Relaxed surfaces of Hf2AlC (P63/mmc)

Miller indices refer to the conventional cell with roughly a = 3.3 Å, c = 14.3 Å. A slab's termination, or an adsorbate's site, needn't be the most stable one. Unless it was free, the lattice is the bulk crystal's, which may come from another functional.

A (0001) slab (2 Al, 2 C and 4 Hf atoms), relaxed in r2SCAN with the first 3 atoms held:
8
Lattice="3.2641 0 0 -1.632 2.8268 0 0 0 27.0064" pbc="T T F"
Al 1.632 0.942 12.334
Hf 0 1.885 14.672
C 0 0 15.92
Hf 1.632 0.942 7.495
C 0 0 8.744
Hf 0 1.885 10.002
Hf 1.632 0.942 17.19
Al 0 1.885 19.449

A (10-10) slab (8 Al, 8 C and 16 Hf atoms), relaxed in r2SCAN:
32
Lattice="3.2641 0 0 0 14.3443 0 0 0 27.2494" pbc="T T F"
Al 1.632 3.586 8.111
Hf 0 1.222 8.584
Hf 0 5.95 8.584
C 1.632 7.257 9.343
C 1.632 14.26 9.343
Al 0 3.586 10.441
Hf 0 8.443 10.355
Hf 0 13.074 10.355
Hf 1.632 1.27 11.259
Hf 1.632 5.902 11.259
Al 1.632 10.758 11.405
C 0 7.193 12.208
C 0 14.324 12.208
Al 1.632 3.586 13.17
Hf 1.632 8.41 13.16
Hf 1.632 13.107 13.16
Hf 0 1.237 14.089
Hf 0 5.935 14.089
Al 0 10.758 14.079
C 1.632 0.021 15.041
C 1.632 7.152 15.041
Al 0 3.586 15.844
Hf 0 8.443 15.99
Hf 0 13.074 15.99
Al 1.632 10.758 16.808
Hf 1.632 1.271 16.895
Hf 1.632 5.902 16.895
C 0 0.084 17.907
C 0 7.088 17.907
Hf 1.632 8.394 18.665
Hf 1.632 13.123 18.665
Al 0 10.758 19.139

A (10-11) slab (8 Al, 8 C and 16 Hf atoms), relaxed in r2SCAN with the first 13 atoms held:
32
Lattice="3.2641 0 0 1.632 14.6202 0 0 0 27.0284" pbc="T T F"
C 3.264 5.944 11.439
Al 1.632 2.243 11.67
Hf 1.632 14.387 12.143
Hf 1.632 6.986 12.605
C 3.264 12.981 12.826
Hf 3.264 4.355 13.047
Hf 1.632 11.574 13.509
Al 3.264 9.098 13.982
C 1.632 5.397 14.213
Al 3.264 1.697 14.444
Hf 3.264 13.841 14.916
Hf 3.264 6.44 15.378
C 1.632 12.434 15.599
Hf 3.264 5.357 7.746
C 1.632 6.516 8.578
Al 3.264 2.677 9.199
Hf 1.632 0.275 9.475
Hf 3.264 7.504 9.849
C 1.632 13.478 9.979
Hf 1.632 4.866 10.29
Hf 3.264 12.116 10.758
Al 1.632 9.612 11.297
Hf 1.632 3.833 15.876
Hf 3.264 11.012 16.294
Al 1.632 8.576 16.669
Al 1.632 1.149 16.968
C 3.264 4.899 17.045
Hf 1.632 13.322 17.658
Hf 1.632 5.971 18.064
C 3.264 11.978 18.431
Hf 1.632 10.559 18.944
Al 3.264 8.175 19.003

A (20-21) slab (16 Al, 16 C and 32 Hf atoms), relaxed in r2SCAN with the first 28 atoms held:
64
Lattice="3.2641 0 0 1.632 28.8276 0 0 0 28.1332" pbc="T T F"
Hf 1.632 19.709 11.72
Al 1.632 2.922 11.959
C 3.264 13.721 12.077
Al 1.632 24.52 12.194
Hf 1.632 7.733 12.433
Hf 3.264 0.503 12.668
C 3.264 20.858 12.78
Hf 1.632 12.386 12.892
Hf 3.264 5.156 13.126
Al 1.632 17.197 13.366
C 3.264 27.996 13.483
Al 3.264 9.967 13.6
Hf 1.632 22.008 13.84
Hf 3.264 14.778 14.074
C 1.632 6.306 14.186
Hf 1.632 26.662 14.298
Hf 3.264 19.432 14.533
Al 3.264 2.645 14.772
C 1.632 13.444 14.89
Al 3.264 24.242 15.007
Hf 3.264 7.456 15.247
Hf 1.632 0.226 15.481
C 1.632 20.581 15.593
Hf 3.264 12.109 15.705
Hf 1.632 4.879 15.939
Al 3.264 16.92 16.179
C 1.632 27.719 16.296
Al 1.632 9.69 16.413
Hf 3.264 5.655 7.765
Al 1.632 17.691 8.331
C 1.632 6.891 8.478
Hf 3.264 15.3 8.586
Hf 3.264 19.989 9.042
C 1.632 13.927 9.215
Al 3.264 3.132 9.466
Hf 3.264 7.996 9.648
C 1.632 21.21 9.923
Hf 1.632 0.764 9.96
Hf 3.264 12.652 10.108
Hf 1.632 5.414 10.34
C 1.632 28.233 10.598
Al 3.264 17.474 10.664
Al 1.632 10.221 10.895
Hf 3.264 22.293 11.045
Hf 1.632 15.084 11.258
C 3.264 6.61 11.394
Hf 3.264 26.945 11.499
Hf 3.264 21.762 16.661
Hf 1.632 14.516 16.866
C 3.264 6.055 17.03
Hf 3.264 26.362 17.119
Al 1.632 2.335 17.342
Hf 1.632 19.16 17.328
Al 1.632 23.98 17.723
C 3.264 13.235 17.762
Hf 1.632 7.195 17.962
Hf 1.632 28.787 18.266
Hf 1.632 11.881 18.407
C 3.264 20.243 18.448
Al 3.264 9.488 18.76
C 3.264 27.515 19.157
Hf 1.632 21.462 19.334
Hf 1.632 26.144 19.797
Al 3.264 23.757 20.053
